Relaxed structures from a DFT study of Cr on Al's site in ScAl7N8 (Cm)

They can include metastable forms and reference structures, such as a clean host or a free molecule. Learned potentials proposed many of the starting structures, and made any amorphous part.

A periodic cell (Al27CrN32Sc4, charge +2, atomic moments summing to 0.9 μB), relaxed in r2SCAN:
64
Lattice="-5.0116 6.3218 5.4805 5.0116 6.3218 -5.4805 -5.0257 6.3218 -5.484" pbc="T T T"
Al 0.016 11.049 -8.214
N -0.63 9.49 -7.403
Al -2.517 9.472 -7.322
Al -2.435 12.635 -7.303
N -0.525 12.636 -7.304
Al -2.517 15.799 -7.321
Cr 0.015 6.315 -5.468
N 1.868 6.314 -5.46
Al -4.995 9.476 -5.459
N -3.026 9.468 -5.463
Sc -0.026 9.468 -5.475
N 2.04 9.482 -5.485
N -2.964 12.635 -5.487
Al -4.994 15.795 -5.458
N -3.025 15.803 -5.462
N -0.574 7.69 -4.499
Al -2.531 7.876 -4.539
N -5.619 7.979 -4.505
Al 2.546 7.952 -4.521
N -5.612 10.962 -4.486
Al -2.469 11.075 -4.544
N -0.582 11.14 -4.495
Al -2.469 14.195 -4.544
N -5.611 14.309 -4.487
N -5.619 17.293 -4.505
N -3.079 4.72 -2.735
N 1.942 4.745 -2.725
Al 0.056 4.758 -2.684
Al -4.997 7.9 -2.734
N -3.08 7.907 -2.735
Al 0.056 7.87 -2.681
N 1.941 7.882 -2.723
Al -4.975 10.985 -2.747
N -3.085 11.038 -2.728
Al 0.025 11.075 -2.731
N -3.083 14.234 -2.728
Al -4.973 14.287 -2.746
N -0.638 6.313 -1.95
N -5.642 9.459 -1.922
Al -2.521 12.635 -1.891
N -0.65 12.635 -1.925
Al -2.445 3.159 -1.828
N -0.524 3.159 -1.833
Al -2.526 6.313 -1.842
Al -2.445 9.469 -1.828
N -0.525 9.469 -1.832
Al -7.495 12.636 -1.828
N -5.506 12.635 -1.765
Al -4.979 6.314 0.025
N -3.028 6.314 0.013
Sc -0.013 6.313 0.004
Sc -5.036 9.482 0.005
N -2.971 9.467 -0.005
Sc -10.028 12.635 -0.009
N -7.957 12.635 -0.005
Al -2.473 4.727 0.944
Al -2.472 7.901 0.944
Al -7.542 11.073 0.942
N -5.593 7.811 0.986
Al -2.465 10.998 0.958
N -5.586 11.262 0.979
Al -4.986 7.874 2.749
N -3.066 4.753 2.766
N -3.066 7.875 2.765

A periodic cell (Al27CrN32Sc4, charge +3), relaxed in r2SCAN:
64
Lattice="-5.0116 6.3218 5.4805 5.0116 6.3218 -5.4805 -5.0257 6.3218 -5.484" pbc="T T T"
Al 0.043 10.99 -8.263
N -0.636 9.496 -7.41
N -0.509 12.739 -7.368
Al -2.518 9.481 -7.335
Al -2.52 12.649 -7.317
Al -2.615 15.797 -7.331
N 2.012 6.331 -5.456
N -3.041 9.485 -5.465
Sc 0.003 9.486 -5.482
N 2.091 9.468 -5.472
Al -4.957 9.551 -5.49
N -2.936 12.647 -5.496
Al -4.982 15.793 -5.46
N -3.005 15.807 -5.48
Al 0.035 6.316 -5.445
Al -2.461 7.884 -4.622
N -0.607 7.809 -4.492
Al 2.465 7.914 -4.522
N -5.61 10.963 -4.483
Al -2.454 11.083 -4.545
N -0.577 11.165 -4.507
Al -2.469 14.211 -4.529
N -5.598 14.316 -4.494
N -5.605 17.293 -4.518
N -5.568 8.037 -4.36
Al -4.954 11.113 -2.768
N -3.087 4.719 -2.726
Al 0.024 4.757 -2.734
N 1.943 4.762 -2.722
Cr -4.987 7.91 -2.73
N -3.216 7.926 -2.733
Al 0.001 7.88 -2.735
N 1.913 7.888 -2.723
N -3.075 11.054 -2.728
Al 0.028 11.087 -2.738
Al -4.989 14.243 -2.729
N -3.085 14.236 -2.728
N -5.602 9.385 -2.048
N -0.655 6.326 -1.937
N -0.617 12.643 -1.929
Al -2.435 3.142 -1.826
N -0.518 3.153 -1.81
Al -2.51 6.251 -1.802
N -0.533 9.479 -1.83
Al -2.421 9.556 -1.783
Al -7.464 12.643 -1.829
N -5.542 12.628 -1.805
Al -2.502 12.661 -1.844
N -3.033 6.32 0.018
Sc 0 6.331 0.001
Sc -5.04 9.479 -0.004
N -2.975 9.48 0
N -8 12.638 -0.002
Sc -0.024 12.641 -0.003
Al -4.956 6.344 0.092
Al -2.47 11.043 0.947
Al -7.477 11.083 0.942
Al -2.467 4.721 0.953
N -5.592 7.833 0.997
Al -2.456 7.922 0.953
N -5.591 11.145 0.984
N -3.064 4.745 2.761
Al -4.964 7.884 2.757
N -3.062 7.885 2.758

A periodic cell (Al27CrN32Sc4, charge +1, atomic moments summing to 1.8 μB), relaxed in r2SCAN:
64
Lattice="-5.0116 6.3218 5.4805 5.0116 6.3218 -5.4805 -5.0257 6.3218 -5.484" pbc="T T T"
Al 0.034 11.019 -8.233
N -0.636 9.485 -7.418
Al -2.519 9.482 -7.327
Al -2.475 12.637 -7.305
N -0.528 12.645 -7.309
Al -2.56 15.807 -7.327
Al 0.029 6.322 -5.452
N 1.99 6.327 -5.462
Al -4.973 9.518 -5.47
N -3.038 9.487 -5.467
Sc -0.011 9.485 -5.483
N 2.069 9.48 -5.479
N -2.952 12.646 -5.484
Al -4.991 15.802 -5.458
N -3.03 15.804 -5.473
Al -2.47 7.889 -4.564
N -0.595 7.809 -4.491
Al 2.511 7.918 -4.536
N -5.605 8.015 -4.474
N -5.605 10.979 -4.498
Al -2.466 11.082 -4.54
N -0.586 11.159 -4.495
Al -2.471 14.211 -4.534
N -5.606 14.321 -4.493
N -5.607 17.293 -4.502
Al -4.971 11.078 -2.756
N -3.08 4.722 -2.728
Al 0.025 4.759 -2.733
N 1.937 4.756 -2.723
Cr -5.021 7.924 -2.736
N -3.105 7.918 -2.727
Al 0.023 7.881 -2.734
N 1.939 7.886 -2.722
N -3.077 11.053 -2.726
Al 0.027 11.084 -2.735
Al -4.988 14.242 -2.734
N -3.081 14.238 -2.725
N -5.646 9.475 -1.969
N -0.642 6.324 -1.943
N -0.624 12.646 -1.937
Al -2.437 3.155 -1.826
N -0.52 3.159 -1.817
Al -2.519 6.3 -1.83
Al -2.435 9.506 -1.813
N -0.524 9.48 -1.827
Al -7.46 12.644 -1.828
N -5.541 12.638 -1.819
Al -2.508 12.65 -1.843
N -3.033 6.322 0.019
Sc -0.006 6.334 -0.007
Sc -5.023 9.487 0.009
N -2.956 9.484 0
N -7.975 12.642 -0.003
Sc -0.004 12.634 -0.009
Al -4.971 6.326 0.055
Al -2.462 4.727 0.944
Al -2.462 7.918 0.948
Al -2.467 11.049 0.945
Al -7.481 11.077 0.941
N -5.596 7.818 0.991
N -5.597 11.156 0.986
N -3.072 4.754 2.756
Al -4.976 7.888 2.75
N -3.07 7.887 2.758

A periodic cell (Al27CrN32Sc4, charge -1, atomic moments summing to 3.2 μB), relaxed in r2SCAN:
64
Lattice="-5.0116 6.3218 5.4805 5.0116 6.3218 -5.4805 -5.0257 6.3218 -5.484" pbc="T T T"
Al 0.025 11.017 -8.217
N -0.642 9.451 -7.433
Al -2.519 9.478 -7.334
Al -2.446 12.611 -7.293
N -0.562 12.464 -7.207
Al 0.021 6.318 -5.468
N 1.968 6.322 -5.465
Al -4.99 9.504 -5.477
N -3.028 9.491 -5.472
Sc -0.036 9.506 -5.492
N 2.031 9.506 -5.492
N -2.975 12.643 -5.471
Al -4.998 15.811 -5.451
N -3.052 15.805 -5.461
Sc -5.02 6.352 -5.435
Al 2.537 7.933 -4.556
N -5.656 8.044 -4.607
N -0.565 7.816 -4.505
Al -2.456 7.889 -4.538
N -5.607 10.992 -4.512
Al -2.473 11.084 -4.528
N -0.6 11.154 -4.454
Al -2.475 14.209 -4.538
N -5.609 14.32 -4.498
N -5.617 17.286 -4.49
Al 0.027 4.754 -2.758
N -3.072 4.721 -2.736
N 1.927 4.744 -2.731
Cr -5.001 7.871 -2.665
N -2.971 7.912 -2.725
Al 0.036 7.883 -2.739
N 1.962 7.882 -2.717
Al -4.991 11.079 -2.748
N -3.079 11.056 -2.718
Al 0.022 11.093 -2.711
Al -4.984 14.239 -2.743
N -3.077 14.238 -2.722
N -0.614 6.313 -1.954
N -5.708 9.628 -1.917
N -0.624 12.649 -1.91
Al -2.44 3.166 -1.827
N -0.527 3.176 -1.844
Al -2.505 6.318 -1.848
Al -7.547 9.51 -1.843
Al -2.429 9.48 -1.824
N -0.505 9.484 -1.816
Al -7.458 12.65 -1.833
Al -2.502 12.648 -1.83
N -5.543 12.671 -1.837
Al -4.984 6.311 0.045
N -3.023 6.322 0.018
Sc -0.013 6.334 -0.016
Sc -5.019 9.453 -0.048
N -2.935 9.487 -0.003
N -7.944 12.648 -0.008
Al -2.466 4.731 0.944
Al -2.465 7.92 0.938
Al -7.468 11.077 0.933
Al -2.468 11.052 0.941
N -5.614 7.797 1
N -5.59 11.147 0.967
N -3.093 4.775 2.749
N -3.084 7.89 2.75
Al -4.994 7.884 2.754

A periodic cell (Al27CrN32Sc4, charge -3, atomic moments summing to 3.2 μB), relaxed in r2SCAN:
64
Lattice="-5.0116 6.3218 5.4805 5.0116 6.3218 -5.4805 -5.0257 6.3218 -5.484" pbc="T T T"
Al 0.023 10.973 -8.238
N -0.649 9.409 -7.452
Al -2.518 9.491 -7.349
Al -2.466 12.625 -7.307
Al -2.526 15.809 -7.332
N -0.67 12.263 -7.192
N -2.912 6.334 -5.494
N 1.97 6.32 -5.461
N -3.012 9.514 -5.486
N 2.033 9.511 -5.486
Sc -0.035 9.58 -5.514
N -3.017 12.667 -5.471
Al -5.004 15.81 -5.471
N -3.067 15.801 -5.46
Sc -5.001 6.359 -5.369
Al -4.98 9.488 -5.437
N -0.53 7.844 -4.569
Al -2.419 7.911 -4.563
N -5.66 8.037 -4.573
Al 2.542 7.936 -4.531
N -5.588 10.986 -4.504
Al -2.45 11.123 -4.54
N -0.583 11.229 -4.462
Al -2.5 14.214 -4.516
N -5.604 14.318 -4.504
N -5.622 17.265 -4.499
Al 0.009 4.747 -2.779
N 1.896 4.735 -2.751
Al -0.023 7.897 -2.769
N -2.839 7.952 -2.78
N -3.067 4.713 -2.747
N 1.888 7.89 -2.73
Al -4.978 11.067 -2.744
N -3.064 11.079 -2.723
Al 0.021 11.121 -2.719
Al -4.99 14.216 -2.745
N -3.094 14.24 -2.691
Cr -5.007 7.767 -2.46
N -0.624 6.306 -1.982
Al -2.534 6.359 -1.869
N -5.734 9.668 -1.934
N -0.61 12.65 -1.851
Al -2.435 3.171 -1.815
N -0.525 3.186 -1.806
Al -2.429 9.482 -1.838
N -0.499 9.511 -1.826
Al -7.454 12.639 -1.838
N -5.544 12.661 -1.849
Al -2.487 12.654 -1.814
Al -4.965 6.48 -0.061
Sc -4.997 9.319 -0.101
N -2.945 6.301 0.028
Sc -0.055 6.323 -0.039
N -2.899 9.499 -0.005
Al -4.986 12.625 0.003
Al -2.465 7.92 0.922
Al -2.473 11.05 0.939
Al -7.444 11.068 0.917
N -5.585 11.132 0.947
Al -2.45 4.725 0.955
N -5.681 7.803 1.126
N -3.1 4.778 2.748
Al -4.999 7.888 2.804
N -3.084 7.888 2.751

A periodic cell (Al27CrN32Sc4, charge -2, atomic moments summing to 3.8 μB), relaxed in r2SCAN:
64
Lattice="-5.0116 6.3218 5.4805 5.0116 6.3218 -5.4805 -5.0257 6.3218 -5.484" pbc="T T T"
Al 0.018 11.037 -8.212
N -0.641 9.443 -7.447
Al -2.515 9.487 -7.343
Al -2.455 12.629 -7.296
Al -2.55 15.816 -7.325
N -0.624 12.402 -7.164
N 1.962 6.314 -5.466
Al -4.99 9.495 -5.467
N -3.022 9.496 -5.481
Sc -0.04 9.528 -5.505
N 2.021 9.514 -5.494
N -2.993 12.65 -5.458
Sc -5.008 6.36 -5.4
Al -5 15.817 -5.445
N -3.063 15.801 -5.448
N -5.689 8.044 -4.631
N -0.535 7.82 -4.543
Al -2.427 7.895 -4.545
Al 2.522 7.932 -4.54
N -5.608 10.988 -4.51
Al -2.473 11.09 -4.526
Al -2.48 14.21 -4.531
N -5.613 14.318 -4.501
N -5.625 17.281 -4.484
N -0.603 11.162 -4.437
Al 0.027 4.75 -2.765
N -3.071 4.723 -2.737
N 1.918 4.744 -2.739
Cr -4.928 7.857 -2.675
N -2.804 7.937 -2.741
Al -0.014 7.887 -2.746
N 1.904 7.886 -2.719
Al -4.995 11.051 -2.743
N -3.08 11.063 -2.715
Al 0.024 11.102 -2.7
Al -4.986 14.233 -2.746
N -3.079 14.24 -2.714
N -0.606 6.295 -1.951
Al -2.503 6.334 -1.861
N -5.746 9.637 -1.9
N -0.62 12.653 -1.893
Al -2.439 3.171 -1.822
N -0.528 3.177 -1.844
Al -2.412 9.489 -1.825
N -0.489 9.505 -1.802
Al -7.454 12.643 -1.838
Al -2.498 12.649 -1.823
N -5.542 12.665 -1.85
Sc -5.018 9.425 -0.071
Al -4.993 6.319 0.033
N -3.02 6.323 0.016
Sc -0.021 6.327 -0.017
N -2.928 9.49 -0.004
Al -4.987 12.629 0
N -7.925 12.652 -0.015
Al -2.467 4.731 0.943
Al -2.469 7.922 0.934
Al -7.465 11.076 0.929
Al -2.471 11.051 0.942
N -5.623 7.792 1.016
N -5.59 11.137 0.96
N -3.098 4.779 2.743
N -3.084 7.89 2.749
Al -4.997 7.883 2.764

A periodic cell (Al27CrN32Sc4, atomic moments summing to 2.6 μB), relaxed in r2SCAN:
64
Lattice="-5.0116 6.3218 5.4805 5.0116 6.3218 -5.4805 -5.0257 6.3218 -5.484" pbc="T T T"
Al 0.032 11.019 -8.212
N -0.639 9.468 -7.423
Al -2.518 9.481 -7.33
Al -2.454 12.623 -7.291
Al -2.545 15.817 -7.323
N -0.532 12.551 -7.223
N -2.954 6.325 -5.485
Al 0.028 6.321 -5.462
N 1.984 6.329 -5.466
Al -4.978 9.52 -5.486
N -3.029 9.49 -5.472
Sc -0.025 9.49 -5.484
N 2.048 9.497 -5.486
N -2.966 12.645 -5.474
N -3.042 15.806 -5.466
Al -4.994 15.811 -5.449
Al 2.537 7.932 -4.55
N -5.618 8.046 -4.565
N -0.586 7.808 -4.495
Al -2.472 7.892 -4.544
N -5.605 10.99 -4.51
Al -2.47 11.081 -4.533
N -0.595 11.145 -4.463
Al -2.472 14.21 -4.536
N -5.607 14.325 -4.492
N -5.607 17.302 -4.49
Al 0.027 4.761 -2.75
Al -4.985 11.067 -2.756
N -3.076 4.724 -2.73
N 1.937 4.753 -2.726
Cr -5.044 7.887 -2.714
N -3.058 7.91 -2.72
Al 0.035 7.879 -2.737
N 1.959 7.881 -2.722
N -3.081 11.051 -2.721
Al 0.026 11.083 -2.718
Al -4.986 14.24 -2.736
N -3.079 14.239 -2.725
N -0.63 6.32 -1.95
N -5.681 9.543 -1.955
N -0.628 12.647 -1.932
Al -2.438 3.162 -1.827
N -0.523 3.172 -1.842
Al -2.514 6.313 -1.835
Al -2.434 9.487 -1.821
N -0.514 9.477 -1.817
Al -7.459 12.647 -1.829
Al -2.509 12.647 -1.841
N -5.542 12.651 -1.83
Sc -0.002 0.014 0
N -3.024 6.323 0.024
Sc -0.012 6.338 -0.012
Sc -5.022 9.469 -0.028
N -2.944 9.487 0
Al -4.974 6.304 0.066
Al -2.462 4.73 0.947
Al -2.462 7.921 0.947
Al -7.476 11.078 0.937
Al -2.466 11.054 0.943
N -5.603 7.807 0.992
N -5.593 11.148 0.969
Al -4.985 7.889 2.747
N -3.082 4.763 2.757
N -3.077 7.889 2.756

A periodic cell (Al27CrN32Sc4, charge +2, atomic moments summing to 0.9 μB), relaxed in r2SCAN:
64
Lattice="-5.0116 6.3218 5.4805 5.0116 6.3218 -5.4805 -5.0257 6.3218 -5.484" pbc="T T T"
Al 0.037 11.009 -8.252
N -0.634 9.497 -7.412
Al -2.516 9.487 -7.329
Al -2.49 12.651 -7.311
N -0.498 12.701 -7.336
Al -2.588 15.801 -7.33
N -2.983 6.32 -5.482
N 2 6.333 -5.457
Sc 4.99 6.335 -5.472
Al -4.958 9.539 -5.476
N -3.031 9.49 -5.463
Sc -0.006 9.489 -5.479
N 2.078 9.478 -5.472
N -2.938 12.652 -5.491
Al -4.985 15.803 -5.461
N -3.017 15.809 -5.475
Al 0.033 6.322 -5.447
Al -2.47 7.884 -4.584
N -0.604 7.81 -4.491
Al 2.485 7.919 -4.524
N -5.606 10.975 -4.487
Al -2.455 11.087 -4.539
N -0.577 11.169 -4.498
Al -2.468 14.217 -4.528
N -5.6 14.322 -4.494
N -5.605 17.299 -4.515
N -5.596 8.051 -4.399
Al -4.958 11.098 -2.759
N -3.084 4.725 -2.726
Al 0.025 4.762 -2.734
N 1.944 4.768 -2.719
Cr -5.003 7.915 -2.73
N -3.171 7.927 -2.728
Al 0.007 7.885 -2.733
N 1.919 7.888 -2.72
N -3.071 11.058 -2.724
Al 0.027 11.091 -2.73
Al -4.989 14.246 -2.73
N -3.082 14.241 -2.724
N -5.637 9.428 -2.034
N -0.651 6.328 -1.938
N -0.617 12.652 -1.923
Al -2.437 3.153 -1.822
N -0.518 3.164 -1.809
Al -2.516 6.282 -1.817
Al -2.436 9.527 -1.795
N -0.534 9.483 -1.828
Al -7.465 12.647 -1.826
N -5.543 12.637 -1.811
Al -2.503 12.659 -1.841
N -3.03 6.328 0.02
Sc 0 6.335 -0.002
Sc -5.039 9.484 -0.014
N -2.973 9.487 0.004
Al -4.963 6.345 0.078
Al -2.469 11.049 0.946
Al -7.479 11.084 0.941
Al -2.465 4.728 0.951
N -5.591 7.837 0.998
Al -2.458 7.927 0.953
N -5.592 11.147 0.982
N -3.069 4.753 2.76
Al -4.968 7.893 2.758
N -3.065 7.892 2.761

A periodic cell (Al55CrN64Sc8, charge +3), relaxed in r2SCAN:
128
Lattice="-10.0372 -6.3218 -0.0035 10.0372 -6.3218 0.0035 0.0141 -6.3218 10.9645" pbc="T T T"
N -2.984 -9.481 -0.002
Al 0.028 -9.473 0.023
N 2.01 -9.483 0.025
N -8.017 -6.322 0.004
Cr -5.003 -6.323 0.02
N -3.223 -6.321 0.028
N 2.101 -6.322 0.003
Al 5.071 -6.322 0.02
N 7.029 -6.322 0.017
N -2.984 -3.163 -0.002
Al 0.028 -3.171 0.023
N 2.01 -3.161 0.025
Al 2.426 -11.083 0.948
Al -7.612 -7.883 0.944
Al -2.471 -11.052 0.954
N -0.58 -10.948 0.993
Al -2.454 -7.991 0.989
N -0.602 -7.974 0.979
Al 2.572 -7.877 0.958
Al 7.566 -7.914 0.957
N 4.458 -7.817 0.984
N -5.583 -7.67 0.951
N -5.583 -4.975 0.951
Al 2.572 -4.766 0.958
N 4.458 -4.827 0.984
Al -2.454 -4.653 0.989
N -0.602 -4.67 0.979
N -0.58 -1.695 0.992
Al -4.974 -11.092 2.748
N -3.073 -11.078 2.759
Al 0.016 -11.04 2.76
N 1.943 -11.048 2.756
N -8.094 -7.918 2.753
Al -4.967 -7.884 2.822
N -3.09 -7.889 2.755
Al 0.034 -7.914 2.754
N 1.939 -7.914 2.751
Al 5.063 -7.875 2.752
N 6.964 -7.888 2.762
Al -4.966 -4.761 2.822
N -3.09 -4.756 2.755
Al 0.034 -4.73 2.754
N 1.939 -4.73 2.751
Al 0.016 -1.603 2.76
N -0.628 -9.473 3.544
N -5.664 -6.322 3.518
N 4.392 -6.322 3.542
N -0.628 -3.171 3.544
N -5.544 -9.48 3.641
N 4.493 -9.486 3.644
Al 2.507 -6.322 3.644
Al -2.433 -12.644 3.663
N -0.514 -12.644 3.666
Al 2.481 -12.644 3.653
Al -7.467 -9.493 3.658
Al -2.504 -9.498 3.656
Al 2.571 -9.473 3.661
Al 7.533 -9.468 3.659
Al -2.425 -6.322 3.671
N -0.523 -6.322 3.661
N -2.955 -12.644 5.482
Al 0.036 -12.644 5.52
N 1.993 -12.644 5.502
Sc 4.999 -12.644 5.493
N -7.962 -9.483 5.478
Al -4.985 -9.482 5.513
N -3.039 -9.483 5.497
Sc 0.001 -9.485 5.484
N 2.075 -9.482 5.481
Al 5.052 -9.483 5.516
N 6.999 -9.482 5.5
Sc 10.038 -9.48 5.487
N -2.967 -6.322 5.476
Al 0.04 -6.322 5.512
N 1.993 -6.322 5.499
Sc 5.013 -6.322 5.478
Al -2.461 -14.212 6.41
Al 2.551 -14.239 6.432
Al -7.492 -11.051 6.42
Al -2.46 -11.076 6.41
Al 7.575 -11.079 6.426
Al 2.551 -11.048 6.432
Al -2.462 -7.886 6.423
Al 2.546 -7.914 6.423
N -0.584 -14.129 6.481
N -0.584 -11.158 6.481
N -5.604 -10.976 6.482
N 4.438 -10.967 6.475
N -5.599 -7.998 6.472
N 4.434 -7.99 6.485
N -0.578 -7.811 6.467
N -0.578 -4.832 6.467
N -3.086 -14.241 8.24
Al 0.033 -14.205 8.234
N 1.94 -14.203 8.247
N -8.082 -11.075 8.244
Al 0.033 -11.082 8.233
N 1.94 -11.084 8.246
Al 5.066 -11.061 8.227
Al -4.965 -10.97 8.206
N -3.086 -11.046 8.24
N 6.968 -11.045 8.24
Al 5.072 -7.995 8.209
Al -4.972 -7.904 8.224
N -3.069 -7.92 8.237
Al 0.029 -7.888 8.223
N 1.955 -7.891 8.248
Al 0.029 -4.755 8.223
Al -2.503 -12.644 9.037
N -5.637 -9.465 9.044
N 4.4 -9.5 9.047
N -0.613 -6.322 9.016
Al -2.425 -15.815 9.138
Al 2.508 -15.791 9.119
Al -7.55 -12.644 9.145
N -0.65 -12.644 9.057
Al 2.605 -12.644 9.137
N 4.518 -12.644 9.147
Al 7.538 -12.643 9.113
Al -2.425 -9.472 9.137
Al 2.507 -9.497 9.119
N -0.512 -15.802 9.152
N -0.512 -9.485 9.151
N -5.529 -12.643 9.26
Sc 5.007 -15.799 10.962
Sc 0.064 -12.644 10.961
Sc 9.967 -12.643 10.965
Sc 5.007 -9.49 10.962

A periodic cell (Al55CrN64Sc8, charge +1, atomic moments summing to 1.8 μB), relaxed in r2SCAN:
128
Lattice="-10.0372 -6.3218 -0.0035 10.0372 -6.3218 0.0035 0.0141 -6.3218 10.9645" pbc="T T T"
N -2.958 -9.484 0
Al 0.029 -9.477 0.026
N 1.991 -9.482 0.02
Cr -5.063 -6.323 0.023
N -3.101 -6.322 0.018
N 2.082 -6.322 0.002
Al 5.063 -6.322 0.025
N 7.015 -6.322 0.02
N -2.958 -3.16 0.001
Al 0.028 -3.166 0.026
N 1.991 -3.162 0.021
Al -2.46 -11.051 0.948
Al -7.528 -7.894 0.948
Al 2.51 -11.071 0.951
N -0.573 -10.97 0.987
N -0.593 -7.986 0.983
Al -2.471 -7.929 0.954
Al 2.562 -7.885 0.95
Al 7.577 -7.914 0.951
N -5.608 -7.787 0.999
N 4.447 -7.813 0.987
N -5.608 -4.857 0.999
Al 2.562 -4.758 0.951
N 4.446 -4.832 0.986
Al -2.472 -4.715 0.954
N -0.593 -4.658 0.983
N -0.573 -1.673 0.986
Al -4.977 -11.084 2.746
Al -10.007 -7.92 2.749
Al 0.032 -7.917 2.748
Al 5.06 -7.881 2.749
Al 0.032 -4.726 2.748
N -3.071 -11.078 2.756
N 1.945 -11.05 2.758
Al 0.031 -11.045 2.753
N -8.092 -7.915 2.755
Al -4.968 -7.881 2.786
N -3.076 -7.888 2.758
N 1.941 -7.916 2.753
N 6.967 -7.888 2.76
Al -4.968 -4.762 2.786
N -3.076 -4.755 2.758
N 1.941 -4.728 2.754
N -0.621 -9.481 3.543
N -5.643 -6.322 3.548
N 4.397 -6.322 3.542
N -0.621 -3.162 3.542
Al -2.501 -9.487 3.644
Al 7.536 -9.478 3.648
Al 2.511 -6.322 3.641
Al -2.43 -12.644 3.661
N -0.512 -12.643 3.666
Al 2.508 -12.644 3.651
Al -7.455 -9.487 3.655
N -5.535 -9.483 3.655
Al 2.582 -9.478 3.659
N 4.502 -9.483 3.658
Al -2.427 -6.322 3.663
N -0.516 -6.322 3.663
N -2.947 -12.644 5.482
Al 0.043 -12.643 5.516
N 1.997 -12.643 5.502
Sc 5.018 -12.643 5.495
N -7.962 -9.482 5.476
Al -4.975 -9.481 5.51
N -3.024 -9.483 5.496
Sc 0.003 -9.483 5.481
N 2.076 -9.483 5.48
Al 5.062 -9.484 5.514
N 7.013 -9.482 5.5
Sc 10.04 -9.482 5.484
N -2.948 -6.322 5.48
Al 0.044 -6.322 5.512
N 1.997 -6.322 5.497
Sc 5.019 -6.322 5.479
Al -2.455 -14.21 6.423
Al 2.557 -14.24 6.431
Al -2.455 -11.078 6.423
Al 7.58 -11.078 6.429
Al -7.48 -11.048 6.42
Al 2.557 -11.047 6.431
Al -2.457 -7.887 6.426
Al 2.558 -7.917 6.423
N -0.574 -14.13 6.475
N -0.574 -11.157 6.475
N -5.595 -10.969 6.469
N 4.442 -10.966 6.477
N -5.595 -7.998 6.474
N 4.442 -7.996 6.472
N -0.574 -7.809 6.47
N -0.574 -4.834 6.47
N -3.073 -14.241 8.237
Al 0.036 -14.203 8.234
N 1.946 -14.207 8.244
Al -10 -11.079 8.224
N -8.086 -11.076 8.235
Al 0.036 -11.084 8.234
N 1.947 -11.08 8.244
Al -4.968 -11.016 8.213
N -3.073 -11.047 8.237
Al 5.065 -11.049 8.232
N 6.972 -11.047 8.243
Al -4.972 -7.916 8.229
N -3.065 -7.919 8.239
Al 0.037 -7.887 8.228
N 1.951 -7.89 8.239
Al 5.069 -7.949 8.216
N -0.634 -12.644 9.042
N -5.636 -9.478 9.033
N 4.402 -9.487 9.037
N -0.611 -6.322 9.029
Al -2.423 -15.806 9.139
N -0.509 -15.804 9.146
Al 2.513 -15.8 9.123
Al -7.476 -12.644 9.121
N -5.535 -12.644 9.129
Al -2.513 -12.644 9.107
Al 2.598 -12.644 9.139
N 4.514 -12.643 9.145
Al 7.54 -12.644 9.124
Al -2.423 -9.481 9.139
N -0.509 -9.483 9.146
Al 2.513 -9.488 9.123
Sc 5.031 -15.796 10.96
N -7.933 -12.644 10.957
Sc 0.031 -12.644 10.961
Sc 10.044 -12.643 10.961
Sc 5.031 -9.493 10.96
